Relaxed point defects in SO8La4Se2Cu2 (Ccce)

Each is one defect in a periodic cell, named by the atoms that it adds and removes. Nearby atoms may have rearranged, and its site needn't be the most stable one. Unless it was free, the lattice is the bulk crystal's, which may come from another functional.

O in place of one Cu atom (Cu15La32O65S8Se16, charge -2, atomic moments summing to 0.8 μB), loosely relaxed in r2SCAN:
136
Lattice="0 11.6202 0 0 0 11.6203 16.1007 2.9051 5.8102" pbc="T T T"
S 0.002 5.828 0.001
O 0.902 0.844 0.815
O 0.904 6.661 0.823
O 3.714 4.387 1.428
O 3.735 7.311 1.442
O 3.543 10.216 1.42
O 3.726 1.48 1.519
O 0.918 3.753 2.091
O 0.87 9.565 2.092
La 5.011 8.856 2.804
S 0.005 2.932 2.91
La 4.955 2.894 2.93
La 2.537 5.848 2.891
Se 6.609 5.819 2.899
La 2.46 11.645 2.918
Se 6.758 11.944 3.367
O 0.896 2.103 3.747
O 0.899 7.893 3.725
O 3.699 4.344 4.335
Cu 8.066 7.24 4.342
O 3.698 10.183 4.322
O 3.652 1.463 4.41
Cu 8.06 4.425 4.405
O 3.674 7.236 4.394
Cu 8.053 10.245 4.509
Cu 8.237 1.766 4.585
O 0.903 5.012 4.981
O 0.888 10.802 4.991
La 2.48 2.925 5.822
La 11.213 2.945 5.805
La 4.906 5.837 5.795
Se 9.564 5.848 5.81
La 13.648 5.844 5.804
La 2.508 8.728 5.781
Se 6.603 8.685 5.836
La 11.192 8.74 5.809
La 4.913 11.649 5.813
La 13.609 11.64 5.803
Se 6.583 2.997 5.891
Se 9.575 11.672 5.901
O 0.894 6.66 6.639
O 15.205 7.905 6.645
O 15.19 13.718 6.623
O 0.902 0.822 6.658
O 3.678 4.4 7.234
Cu 8.122 4.378 7.235
O 12.452 4.356 7.235
Cu 8.063 7.236 7.24
Cu 8.067 10.149 7.243
O 3.681 10.192 7.244
O 12.432 10.155 7.227
O 3.68 1.498 7.307
Cu 8.062 1.528 7.315
O 3.677 7.292 7.279
O 12.442 7.253 7.278
O 12.44 13.069 7.296
O 0.898 3.745 7.881
O 15.203 5.008 7.891
O 0.894 9.554 7.885
O 15.179 10.803 7.892
Se 6.576 5.722 8.614
Se 9.579 8.694 8.638
La 4.914 2.905 8.746
Se 9.559 2.943 8.713
La 13.633 2.917 8.722
La 2.474 5.817 8.706
La 11.218 5.822 8.708
La 4.911 8.707 8.704
La 13.634 8.735 8.709
La 2.523 11.626 8.749
Se 6.613 11.633 8.68
La 11.192 11.642 8.73
S 16.085 11.627 8.723
O 15.19 6.662 9.54
O 0.885 7.893 9.529
O 0.903 2.109 9.55
O 15.172 12.436 9.564
Cu 8.222 6.97 9.871
Cu 8.092 10.172 10.034
O 3.669 4.339 10.136
O 12.433 4.394 10.142
O 12.432 10.201 10.134
O 3.69 1.451 10.194
Cu 8.057 1.502 10.17
Cu 8.054 4.334 10.177
O 3.672 7.222 10.167
O 12.424 7.305 10.187
O 3.723 10.122 10.151
O 12.417 13.122 10.206
O 15.192 3.752 10.813
O 0.905 5.002 10.796
O 15.184 9.563 10.797
O 0.904 10.806 10.785
Se 6.768 8.353 11.23
Se 9.49 11.601 11.543
S 0.001 0.015 11.609
La 2.525 2.892 11.634
Se 6.615 2.932 11.6
La 11.163 2.92 11.627
S 16.094 2.915 11.636
La 4.93 5.8 11.595
Se 9.569 5.791 11.611
La 13.614 5.831 11.623
La 2.481 8.716 11.612
La 11.157 8.744 11.601
S 16.096 8.737 11.618
La 13.601 11.633 11.627
La 5.016 11.548 11.719
O 15.188 7.907 12.443
O 15.174 13.711 12.452
Cu 8.157 9.857 12.637
O 12.423 4.346 13.042
O 12.376 10.166 13.046
Cu 8.066 4.326 13.051
Cu 8.067 7.222 13.056
O 12.403 7.262 13.094
O 12.384 13.06 13.103
O 6.302 10.291 13.159
O 15.19 4.998 13.708
O 15.171 10.815 13.691
La 13.613 2.92 14.521
La 11.182 5.824 14.531
S 16.098 5.829 14.528
La 13.596 8.747 14.514
Se 9.417 8.79 14.533
S 16.088 11.635 14.517
La 11.118 11.655 14.514
Se 9.566 3.032 14.566
O 15.189 6.666 15.342
O 15.183 12.459 15.348
O 12.384 10.228 15.935
O 12.457 4.424 15.953
O 12.418 7.321 15.999
O 12.406 13.121 15.997
O 15.196 3.744 16.59
O 15.182 9.551 16.61

O in place of one Se atom (Cu16La32O65S8Se15, charge -2), loosely relaxed in r2SCAN:
136
Lattice="0 11.6202 0 0 0 11.6203 16.1007 2.9051 5.8102" pbc="T T T"
O 0.897 0.812 0.837
O 0.903 6.631 0.831
O 3.724 10.216 1.438
O 3.694 1.488 1.499
O 3.641 4.415 1.452
O 3.677 7.323 1.506
O 0.896 3.697 2.103
O 0.909 9.553 2.101
La 4.917 2.91 2.934
La 2.468 5.825 2.924
Se 6.555 5.827 2.937
La 4.944 8.744 2.916
La 2.499 11.622 2.919
Se 6.614 11.7 2.941
O 0.903 7.898 3.746
O 0.909 2.042 3.751
O 3.695 10.151 4.346
Cu 8.038 10.199 4.342
O 3.668 1.435 4.415
Cu 8.04 1.466 4.389
O 3.669 4.339 4.355
Cu 8.004 4.366 4.364
O 3.679 7.249 4.397
Cu 8.054 7.239 4.357
O 0.916 4.964 5.02
O 0.9 10.776 5.012
La 2.471 2.901 5.839
Se 6.553 2.934 5.829
La 11.16 2.858 5.842
Se 9.535 5.717 5.769
S 0.008 5.799 5.838
La 4.901 5.824 5.824
La 13.618 5.768 5.825
La 2.492 8.729 5.83
Se 6.566 8.725 5.796
La 11.157 8.659 5.814
S 16.097 8.711 5.814
La 4.936 11.636 5.819
Se 9.491 11.609 5.841
S 16.092 14.503 5.826
La 13.557 11.586 5.852
O 15.209 7.867 6.64
O 15.183 13.681 6.65
O 0.902 0.807 6.663
O 0.918 6.626 6.663
Cu 7.957 7.089 7.056
Cu 8.009 1.481 7.221
O 3.697 1.486 7.317
O 12.397 4.284 7.258
O 3.667 4.392 7.251
Cu 8.045 4.359 7.266
O 12.424 7.175 7.285
O 3.688 7.301 7.307
O 12.385 10.073 7.251
O 3.693 10.204 7.256
Cu 8.042 10.16 7.289
O 12.377 13.012 7.314
O 0.896 3.706 7.908
O 15.181 4.949 7.925
O 0.902 9.538 7.925
O 15.201 10.799 7.894
Se 9.424 8.443 8.485
La 4.913 2.928 8.739
Se 9.442 2.897 8.744
La 2.465 5.823 8.732
Se 6.541 5.798 8.69
La 11.175 5.774 8.72
S 16.096 5.773 8.741
La 4.946 8.73 8.743
La 13.645 8.661 8.711
La 2.51 11.627 8.746
S 16.097 11.626 8.728
La 13.556 2.837 8.75
La 11.105 11.465 8.838
Se 6.661 11.643 8.758
O 0.913 2.066 9.569
O 15.203 6.601 9.579
O 0.89 7.89 9.578
O 15.185 12.447 9.553
Cu 8.007 9.976 9.995
O 3.656 4.348 10.147
O 12.569 10.14 10.125
O 3.723 1.431 10.226
O 12.385 4.337 10.166
Cu 8.016 4.48 10.179
Cu 8.04 7.22 10.188
O 12.407 7.236 10.176
O 3.656 7.259 10.201
O 3.719 10.161 10.168
O 12.342 13.033 10.246
Cu 8.154 1.913 10.548
O 9.897 10.424 10.654
O 15.187 3.712 10.822
O 0.903 4.993 10.787
O 15.222 9.53 10.811
O 0.905 10.771 10.816
La 2.493 2.912 11.637
La 13.586 5.78 11.639
La 4.893 5.859 11.64
La 2.492 8.744 11.64
Se 6.618 8.683 11.597
La 11.128 8.72 11.568
La 13.607 11.589 11.645
S 16.093 14.507 11.647
La 11.128 2.867 11.669
Se 6.412 3.114 11.694
Se 9.495 5.794 11.662
La 5.002 11.636 11.655
Cu 9.209 11.755 11.69
O 15.196 7.887 12.474
O 15.185 13.679 12.472
Cu 8.08 1.626 13.051
O 12.396 4.302 13.076
Cu 8.042 4.364 13.138
O 12.435 7.189 13.137
Cu 8.03 7.297 13.106
O 12.363 10.143 13.058
O 12.361 13.015 13.127
O 15.19 4.953 13.736
O 15.193 10.785 13.722
La 13.583 2.875 14.548
La 11.177 5.8 14.546
La 13.579 8.7 14.527
La 11.116 11.596 14.542
Se 9.498 2.952 14.604
S 16.096 5.787 14.552
Se 9.482 8.696 14.563
S 16.088 11.618 14.555
O 15.193 6.614 15.379
O 15.172 12.44 15.373
O 12.41 4.35 15.98
O 12.426 7.256 16.025
O 12.374 10.173 15.961
O 12.371 13.063 16.02
O 15.192 3.703 16.609
O 15.174 9.532 16.623

O in place of one Se atom (Cu16La32O65S8Se15, charge -4), loosely relaxed in r2SCAN:
136
Lattice="0 11.6202 0 0 0 11.6203 16.1007 2.9051 5.8102" pbc="T T T"
S 0.004 5.82 0.009
S 0 11.617 0.022
O 0.909 0.826 0.844
O 0.915 6.646 0.833
O 3.641 4.434 1.412
O 3.721 10.218 1.406
O 3.688 1.517 1.478
O 3.685 7.328 1.462
O 0.887 3.697 2.094
O 0.906 9.542 2.085
La 4.928 2.919 2.893
La 2.476 5.827 2.888
Se 6.544 5.842 2.863
La 4.959 8.748 2.867
La 2.502 11.634 2.875
Se 6.548 11.656 2.969
O 0.897 2.051 3.75
O 0.897 7.901 3.743
O 3.672 4.342 4.313
Cu 7.95 4.457 4.345
Cu 8.063 7.167 4.34
O 3.674 10.142 4.299
O 3.653 1.445 4.375
O 3.667 7.244 4.357
Cu 8.04 10.195 4.363
Cu 8.047 13.011 4.404
O 0.915 4.969 4.985
O 0.907 10.804 4.978
Se 6.532 8.656 5.712
La 2.473 2.91 5.802
Se 6.55 2.947 5.777
Se 9.538 5.706 5.776
S 0.006 5.792 5.814
La 4.911 5.83 5.782
La 13.607 5.766 5.849
La 11.142 8.648 5.841
La 2.491 8.721 5.795
La 4.931 11.625 5.776
Se 9.515 11.605 5.828
La 11.154 2.866 5.867
La 13.54 11.588 5.895
O 0.908 0.831 6.632
O 0.919 6.62 6.635
O 15.208 7.893 6.646
O 15.19 13.7 6.651
Cu 7.954 7.08 7.05
Cu 8.022 1.503 7.208
O 3.671 4.398 7.211
Cu 8.06 10.044 7.156
O 3.661 10.196 7.202
O 3.677 1.5 7.275
Cu 8.057 4.321 7.261
O 12.388 4.296 7.273
O 12.425 7.171 7.305
O 3.694 7.306 7.274
O 12.355 10.077 7.289
O 12.358 13.021 7.343
O 0.905 3.723 7.908
O 15.174 4.946 7.925
O 0.916 9.545 7.926
O 15.193 10.792 7.9
Se 9.377 8.428 8.48
Se 6.568 11.549 8.461
S 0.006 2.885 8.729
La 4.937 2.927 8.696
La 2.483 5.833 8.698
Se 6.551 5.777 8.67
La 11.128 5.781 8.743
S 16.085 5.778 8.737
S 0.008 8.712 8.747
La 4.983 8.745 8.693
La 13.595 8.668 8.741
La 2.523 11.628 8.711
S 16.093 11.627 8.721
La 13.513 2.845 8.78
Se 9.404 2.864 8.762
La 11.016 11.463 8.867
O 0.925 2.051 9.536
O 15.187 12.452 9.545
O 15.188 6.605 9.571
O 0.924 7.894 9.574
O 3.645 4.36 10.1
O 3.727 10.159 10.114
O 3.725 1.455 10.171
Cu 8.055 4.321 10.22
O 12.351 4.34 10.18
Cu 8.036 7.2 10.192
O 3.679 7.269 10.164
O 12.364 7.256 10.198
O 12.529 10.155 10.155
O 12.326 13.043 10.269
O 9.816 10.381 10.543
Cu 7.792 10.825 10.468
O 15.174 3.721 10.813
O 0.91 5 10.796
O 15.213 9.525 10.796
O 0.913 10.797 10.813
Cu 7.945 1.557 10.948
Se 6.666 8.761 11.528
La 2.512 2.923 11.606
S 16.098 2.904 11.625
Se 6.358 3.17 11.632
La 13.526 5.784 11.645
La 4.929 5.874 11.59
La 2.516 8.761 11.599
La 11.07 8.815 11.605
La 5.036 11.66 11.599
La 11.079 2.786 11.741
Se 9.468 5.786 11.674
La 13.589 11.591 11.665
Cu 9.563 11.665 11.927
O 15.204 7.873 12.449
O 15.216 13.686 12.458
Cu 8.043 4.222 13.081
O 12.375 4.295 13.098
Cu 8.03 7.37 13.072
O 12.465 10.106 13.103
O 12.425 7.176 13.168
O 12.482 13.035 13.187
Cu 8.346 12.871 13.415
O 15.197 4.972 13.712
O 15.226 10.779 13.726
La 13.609 2.898 14.575
La 11.157 5.801 14.565
Se 9.474 8.691 14.588
La 13.595 8.68 14.556
La 11.184 11.595 14.562
Se 9.483 3.011 14.669
O 15.211 6.602 15.387
O 15.195 12.431 15.382
O 12.415 4.363 16
O 12.419 10.13 16.026
O 12.424 7.239 16.05
O 12.425 13.101 16.08
O 15.208 3.734 16.621
O 15.198 9.552 16.621

O in place of one Se atom (Cu16La32O65S8Se15, charge -1, atomic moments summing to 0.7 μB), relaxed in r2SCAN:
136
Lattice="0 11.6202 0 0 0 11.6203 16.1007 2.9051 5.8102" pbc="T T T"
S 0 5.797 0.006
O 0.899 0.812 0.834
O 0.908 6.622 0.834
O 3.674 4.396 1.45
O 3.717 10.203 1.444
O 3.695 1.478 1.505
O 3.691 7.306 1.503
O 0.906 3.702 2.107
O 0.91 9.547 2.102
S -0.001 2.873 2.931
La 4.901 2.909 2.945
La 2.471 5.821 2.925
S 0.001 8.714 2.922
La 4.944 8.731 2.913
La 2.483 11.611 2.923
Se 6.647 11.667 2.924
Se 6.568 5.821 2.95
O 0.912 7.894 3.749
O 0.91 2.045 3.752
Cu 8.039 4.312 4.325
O 3.707 10.148 4.348
Cu 8.046 10.166 4.347
O 3.674 1.428 4.413
Cu 8.035 1.475 4.404
O 3.67 4.334 4.356
O 3.692 7.249 4.399
Cu 8.044 7.289 4.388
O 0.916 4.968 5.014
O 0.901 10.776 5.012
La 2.459 2.902 5.837
Se 6.575 2.92 5.841
La 11.177 2.859 5.846
Se 9.504 5.708 5.766
S 0.01 5.802 5.834
La 4.902 5.814 5.828
La 13.625 5.772 5.818
La 2.488 8.725 5.835
Se 6.568 8.74 5.826
La 11.172 8.67 5.809
La 4.928 11.632 5.824
Se 9.484 11.613 5.846
S 16.093 14.502 5.825
La 13.584 11.588 5.853
O 15.21 7.859 6.641
O 0.899 0.806 6.663
O 0.921 6.626 6.66
O 15.185 13.682 6.653
Cu 7.98 7.119 7.099
O 12.391 10.084 7.248
O 3.69 1.477 7.312
Cu 8.032 1.489 7.264
O 12.403 4.291 7.255
O 3.668 4.385 7.255
Cu 8.043 4.364 7.299
O 12.418 7.183 7.281
O 3.695 7.295 7.311
O 3.708 10.202 7.263
Cu 8.053 10.17 7.308
O 12.387 13.014 7.316
O 0.899 3.706 7.905
O 15.188 4.955 7.921
O 0.904 9.535 7.918
O 15.205 10.79 7.9
Se 9.456 8.492 8.526
La 13.581 2.849 8.742
La 4.892 2.922 8.732
Se 9.503 2.892 8.749
La 2.46 5.819 8.735
Se 6.549 5.795 8.702
La 11.183 5.784 8.719
La 13.648 8.67 8.711
La 2.491 11.614 8.747
La 4.937 8.716 8.755
La 11.127 11.49 8.823
Se 6.664 11.641 8.784
O 0.909 2.065 9.565
O 15.203 6.604 9.576
O 0.894 7.886 9.571
O 15.187 12.439 9.556
Cu 8.045 4.441 10.125
Cu 8.053 9.978 10.056
O 12.548 10.145 10.126
O 3.712 1.425 10.221
Cu 7.892 1.716 10.175
O 3.674 4.34 10.158
O 12.391 4.345 10.165
O 3.668 7.247 10.207
Cu 8.049 7.23 10.185
O 12.395 7.254 10.179
O 3.713 10.149 10.174
O 12.351 13.05 10.242
O 15.186 3.713 10.82
O 0.91 4.983 10.792
O 15.219 9.532 10.811
O 9.909 10.621 10.763
O 0.906 10.767 10.817
La 2.485 2.901 11.639
La 11.152 2.892 11.648
La 4.904 5.85 11.639
Se 9.491 5.788 11.644
La 13.592 5.8 11.636
La 2.481 8.727 11.644
Se 6.627 8.689 11.601
La 11.119 8.756 11.565
La 13.613 11.596 11.641
S 16.091 14.507 11.645
Se 6.532 3.039 11.665
La 4.967 11.625 11.653
Cu 8.969 11.822 11.734
O 15.198 7.887 12.47
O 15.181 13.679 12.468
O 12.39 4.308 13.062
O 12.417 7.212 13.12
Cu 8.034 7.292 13.104
O 12.359 10.149 13.056
O 12.344 13.018 13.118
Cu 7.906 1.68 13.186
Cu 8.053 4.423 13.167
O 15.186 4.958 13.73
O 15.192 10.783 13.717
Se 9.526 2.903 14.547
La 13.59 2.877 14.538
La 11.181 5.821 14.54
S 16.094 5.789 14.548
La 13.592 8.698 14.522
S 16.09 11.615 14.549
Se 9.486 8.693 14.557
La 11.143 11.585 14.561
O 15.193 6.619 15.373
O 15.176 12.437 15.367
O 12.4 4.351 15.968
O 12.425 7.258 16.018
O 12.387 10.176 15.96
O 12.38 13.062 16.018
O 15.19 3.699 16.608
O 15.182 9.525 16.623

O in place of one Se atom (Cu16La32O65S8Se15, charge -3, atomic moments summing to 0.5 μB), loosely relaxed in r2SCAN:
136
Lattice="0 11.6202 0 0 0 11.6203 16.1007 2.9051 5.8102" pbc="T T T"
O 0.905 0.814 0.843
O 0.907 6.641 0.833
O 3.64 4.412 1.431
O 3.732 10.213 1.417
O 3.697 1.483 1.49
O 3.687 7.314 1.487
O 0.892 3.704 2.094
O 0.912 9.545 2.089
La 4.927 2.907 2.92
La 2.472 5.82 2.903
Se 6.567 5.785 2.886
La 4.956 8.724 2.897
La 2.501 11.62 2.903
Se 6.561 11.676 2.964
O 0.907 2.055 3.745
O 0.903 7.899 3.74
O 3.671 4.333 4.328
Cu 8.054 7.184 4.32
O 3.696 10.135 4.323
O 3.664 1.429 4.401
Cu 7.97 4.41 4.407
O 3.677 7.243 4.38
Cu 8.03 10.201 4.361
Cu 8.058 13.041 4.402
O 0.914 4.966 5.005
O 0.907 10.795 4.998
La 2.476 2.902 5.816
Se 6.55 2.912 5.82
Se 9.546 5.738 5.774
S 0.004 5.8 5.821
La 4.909 5.808 5.795
La 13.61 5.784 5.839
La 2.489 8.725 5.814
Se 6.549 8.688 5.762
La 11.153 8.674 5.814
S 16.095 8.72 5.82
La 4.936 11.624 5.808
S 16.096 14.512 5.831
La 11.159 2.882 5.867
Se 9.489 11.615 5.852
La 13.542 11.598 5.868
O 0.913 6.633 6.64
O 0.909 0.821 6.652
O 15.2 7.888 6.651
O 15.186 13.689 6.652
Cu 7.947 7.074 7.052
Cu 8.059 4.344 7.228
O 3.67 4.387 7.228
Cu 8.038 10.11 7.231
O 3.684 10.194 7.234
O 3.691 1.482 7.3
Cu 8.027 1.484 7.278
O 12.394 4.31 7.268
O 12.409 7.189 7.294
O 3.692 7.295 7.281
O 12.359 10.095 7.269
O 12.371 13.034 7.33
O 0.9 3.719 7.902
O 15.181 4.954 7.919
O 0.906 9.538 7.921
O 15.194 10.801 7.897
Se 9.402 8.427 8.47
La 4.92 2.928 8.72
La 2.468 5.824 8.709
Se 6.533 5.788 8.677
La 11.151 5.781 8.733
S 16.091 5.783 8.735
La 4.946 8.726 8.719
La 13.597 8.681 8.727
La 2.505 11.617 8.729
Se 6.616 11.588 8.674
S 16.097 11.628 8.721
Se 9.403 2.921 8.76
La 13.547 2.866 8.754
La 11.053 11.507 8.85
O 15.193 12.455 9.547
O 0.914 2.067 9.551
O 15.193 6.61 9.569
O 0.901 7.891 9.574
Cu 7.953 9.978 9.967
O 3.627 4.345 10.116
O 12.531 10.172 10.149
O 3.708 1.42 10.201
O 12.384 4.361 10.172
Cu 7.992 4.458 10.2
Cu 8.033 7.215 10.182
O 3.66 7.254 10.183
O 12.366 7.268 10.193
O 3.721 10.154 10.154
O 12.357 13.052 10.249
O 9.83 10.453 10.553
O 15.187 3.726 10.819
O 0.898 4.994 10.798
O 15.213 9.527 10.794
O 0.908 10.782 10.816
Cu 8.326 2.013 10.964
La 2.497 2.903 11.624
Se 6.292 3.082 11.603
La 4.896 5.85 11.61
La 13.553 5.812 11.646
La 2.497 8.736 11.626
Se 6.606 8.69 11.591
La 11.075 8.797 11.579
La 5.005 11.639 11.624
S 16.098 14.522 11.638
La 11.145 2.851 11.695
Se 9.468 5.813 11.675
La 13.61 11.601 11.653
Cu 9.383 11.703 11.841
O 15.195 7.89 12.461
O 15.199 13.689 12.465
Cu 8.142 4.052 12.885
O 12.389 4.334 13.102
O 12.408 7.213 13.144
Cu 8.002 7.313 13.118
O 12.39 10.145 13.069
O 12.413 13.028 13.155
Cu 8.318 12.994 13.378
O 15.192 4.967 13.719
O 15.201 10.783 13.724
S 16.097 5.795 14.54
La 13.575 8.702 14.537
La 13.591 2.897 14.564
La 11.162 5.83 14.561
Se 9.455 8.709 14.573
La 11.137 11.606 14.556
S 16.094 11.618 14.555
Se 9.512 3.017 14.679
O 15.196 6.617 15.373
O 15.181 12.439 15.374
O 12.409 4.373 15.992
O 12.422 7.263 16.035
O 12.391 10.163 15.987
O 12.395 13.099 16.056
O 15.2 3.72 16.618
O 15.181 9.544 16.624

O in place of one S atom (Cu16La32O65S7Se16, charge -4), relaxed in r2SCAN:
136
Lattice="0 11.6202 0 0 0 11.6203 16.1007 2.9051 5.8102" pbc="T T T"
O 0.929 6.645 0.808
O 1.199 0.93 1.029
O 3.656 4.323 1.406
O 3.81 1.441 1.462
O 3.691 7.229 1.47
O 3.762 10.096 1.465
O 0.91 3.75 2.102
O 0.858 9.508 2.07
La 2.453 11.575 2.842
S -0.001 2.909 2.916
La 4.912 2.861 2.872
La 2.462 5.777 2.884
Se 6.568 5.755 2.864
S 0.012 8.664 2.937
La 4.924 8.661 2.893
Se 6.558 11.557 2.865
O 0.917 2.091 3.745
O 0.995 7.862 3.726
O 3.678 4.295 4.31
Cu 8.036 7.208 4.273
O 3.702 10.083 4.331
Cu 8.033 12.993 4.283
O 3.68 1.392 4.359
Cu 8.025 4.391 4.393
O 3.701 7.185 4.372
Cu 7.993 10.21 4.397
O 0.93 5.05 5.037
O 0.943 10.818 4.97
La 13.661 5.669 5.713
La 2.466 2.87 5.792
Se 6.571 2.856 5.766
La 11.078 2.919 5.823
La 4.902 5.763 5.781
Se 9.418 5.868 5.847
La 2.476 8.689 5.789
Se 6.559 8.659 5.768
La 11.245 8.739 5.826
S 0.02 11.609 5.819
La 4.888 11.58 5.782
Se 9.432 11.613 5.82
La 13.683 11.802 5.938
O 15.191 7.917 6.643
O 0.931 0.802 6.661
O 0.807 6.705 6.702
O 14.647 13.4 6.963
Cu 8.03 4.293 7.191
O 12.31 4.342 7.241
O 3.701 4.354 7.203
Cu 8.035 10.083 7.201
O 3.707 10.161 7.208
O 3.693 1.455 7.254
Cu 8.03 1.481 7.298
O 3.674 7.237 7.255
Cu 8.011 7.301 7.306
O 12.355 7.29 7.327
O 12.385 10.162 7.3
O 12.039 13.04 7.315
O 0.974 3.767 7.803
O 15.207 4.999 7.898
O 1.024 9.506 7.859
O 15.219 10.684 7.981
La 13.677 2.813 8.557
S 0.007 2.974 8.621
La 4.914 2.878 8.691
La 2.47 5.771 8.706
Se 6.557 5.765 8.68
La 11.21 5.801 8.703
La 4.946 8.645 8.671
La 13.595 8.721 8.713
La 2.469 11.593 8.735
Se 6.581 11.574 8.665
Se 9.414 2.951 8.77
Se 9.45 8.733 8.752
S 0.124 8.796 8.8
La 11.121 11.614 8.758
O 0.871 2.123 9.457
O 1.021 7.857 9.517
O 15.211 6.647 9.569
O 15.242 12.347 9.644
O 3.757 1.442 10.126
O 3.68 4.301 10.103
Cu 8.037 7.188 10.102
O 3.852 10.03 10.062
Cu 8.035 12.993 10.113
Cu 7.99 4.401 10.222
O 12.361 4.423 10.186
O 3.702 7.179 10.178
O 12.386 7.308 10.206
Cu 7.999 10.206 10.219
O 12.387 10.184 10.186
O 12.392 13.066 10.208
O 15.206 3.722 10.823
O 0.93 4.936 10.842
O 15.188 9.57 10.787
O 1.968 11.044 11.061
O 0.791 0.171 11.517
La 2.407 2.778 11.609
Se 6.558 2.863 11.578
La 11.245 2.925 11.634
La 4.87 5.74 11.596
S 0.014 5.802 11.619
Se 9.467 5.837 11.636
La 13.593 5.814 11.617
Se 6.578 8.645 11.589
La 2.467 8.704 11.611
La 11.2 8.738 11.639
S 16.072 8.755 11.64
La 4.851 11.553 11.579
La 13.609 11.663 11.64
Se 9.455 11.641 11.657
O 15.16 7.914 12.437
O 15.247 13.663 12.457
Cu 8.039 4.304 12.981
Cu 8.035 10.102 13.001
Cu 7.984 1.49 13.115
O 12.384 4.396 13.063
Cu 8.031 7.289 13.103
O 12.384 7.285 13.084
O 12.417 10.164 13.06
O 12.372 13.044 13.072
O 15.213 5.103 13.556
O 15.136 10.996 13.906
Se 9.423 2.914 14.521
La 11.119 5.857 14.513
Se 9.455 8.748 14.546
La 13.607 8.743 14.56
La 11.234 11.666 14.563
La 13.679 3.047 14.702
O 15.24 6.778 15.209
O 15.62 12.653 15.553
O 12.034 4.413 15.944
O 12.37 10.175 15.943
O 12.387 7.309 15.968
O 12.358 13.115 16.011
O 14.658 4.115 16.265
O 15.249 9.535 16.57

O in place of one S atom (Cu16La32O65S7Se16, charge -6), relaxed in r2SCAN:
136
Lattice="0 11.6202 0 0 0 11.6203 16.1007 2.9051 5.8102" pbc="T T T"
O 1.786 0.737 0.726
O 0.864 6.687 0.819
O 3.762 10.258 1.442
O 3.699 4.456 1.469
O 3.663 7.323 1.528
O 4.072 1.625 1.553
O 0.942 3.769 2.101
O 0.932 9.541 2.367
La 2.443 11.766 2.742
La 4.843 8.801 2.844
S 0.061 2.861 2.864
La 5.005 3.044 2.939
La 2.472 5.875 2.887
Se 6.623 5.921 2.918
Se 6.668 11.665 2.941
S 0.018 8.667 3.108
O 0.979 2.153 3.78
O 0.931 7.801 3.904
Cu 8.049 4.4 4.281
Cu 8.055 10.136 4.322
O 3.727 10.208 4.346
O 3.755 1.55 4.385
O 3.725 4.45 4.363
O 3.712 7.297 4.385
Cu 8.059 7.346 4.437
Cu 8.053 1.476 4.472
O 0.837 4.893 4.861
O 0.934 10.869 5.038
La 13.718 5.62 5.723
S 0.039 0.122 5.815
La 11.127 2.875 5.821
La 2.536 2.977 5.804
Se 6.659 3.02 5.837
Se 9.461 5.821 5.843
La 4.898 5.918 5.83
La 11.243 8.664 5.834
S 16.079 8.724 5.833
La 2.491 8.791 5.784
Se 6.573 8.792 5.834
Se 9.498 11.561 5.817
La 4.869 11.697 5.796
La 13.693 11.695 5.853
O 15.695 12.791 5.968
O 0.958 1.022 6.551
O 0.918 6.456 6.589
O 15.191 7.886 6.678
O 14.921 13.388 7.033
Cu 8.051 1.458 7.202
O 3.807 1.62 7.233
O 3.722 4.481 7.237
Cu 8.01 7.303 7.208
O 3.671 10.263 7.24
O 12.395 4.286 7.267
O 12.381 7.23 7.33
O 3.674 7.351 7.277
Cu 8.061 10.146 7.337
O 12.417 10.104 7.291
O 12.197 13.019 7.326
Cu 8.048 4.459 7.402
O 0.614 9.112 7.395
O 15.46 4.826 7.788
O 0.98 3.747 7.932
O 15.23 10.737 8.093
La 13.697 2.788 8.617
Se 9.493 2.905 8.727
La 4.925 3.023 8.74
La 11.247 5.75 8.702
La 2.446 5.869 8.737
Se 6.564 5.932 8.747
Se 9.512 8.675 8.729
La 13.635 8.672 8.71
La 11.175 11.573 8.736
Se 6.65 11.702 8.699
La 4.829 8.817 8.776
La 2.451 11.736 8.809
O 0.763 7.721 9.32
O 15.107 6.505 9.411
O 0.813 2.121 9.606
O 1.314 10.316 9.826
O 15.216 12.336 9.808
O 3.69 4.445 10.127
Cu 8.044 4.409 10.087
Cu 8.037 10.182 10.094
O 3.839 1.579 10.175
O 12.43 4.334 10.152
O 12.417 7.248 10.203
Cu 8.063 7.266 10.233
O 3.573 7.375 10.168
O 12.399 10.145 10.177
O 3.947 10.311 10.191
O 12.42 13.037 10.193
Cu 8.062 1.506 10.252
O 15.217 3.765 10.727
O 0.89 4.984 10.836
O 15.136 9.439 10.814
La 2.057 9.217 11.487
La 11.267 2.863 11.645
Se 6.649 3.045 11.613
La 13.627 5.746 11.624
Se 9.535 5.788 11.601
La 4.742 5.953 11.621
S 16.077 8.591 11.576
La 11.181 8.667 11.615
Se 6.63 8.764 11.623
Se 9.488 11.588 11.616
La 2.428 2.755 11.706
La 13.604 11.568 11.67
La 4.966 11.716 11.657
O 15.2 7.716 12.382
O 15.251 13.932 12.55
Cu 8.034 1.475 12.991
Cu 8.045 7.277 12.992
O 12.308 10.094 13.048
O 12.415 4.326 13.054
Cu 8.055 4.461 13.125
O 12.374 7.203 13.072
Cu 8.071 10.157 13.148
O 12.376 12.981 13.071
O 15.005 10.411 13.596
O 15.21 5.072 13.659
S 15.942 11.371 14.265
Se 9.455 2.87 14.498
La 11.127 5.765 14.513
S 16.098 5.865 14.53
La 13.551 8.643 14.543
Se 9.516 8.671 14.527
La 11.213 11.613 14.56
La 13.777 2.957 14.72
O 15.035 12.265 14.989
O 15.186 6.752 15.284
O 12.064 4.366 15.958
O 12.358 7.226 15.993
O 12.363 10.129 15.951
O 12.344 13.07 16.027
O 14.643 3.957 16.393
O 15.139 9.513 16.628
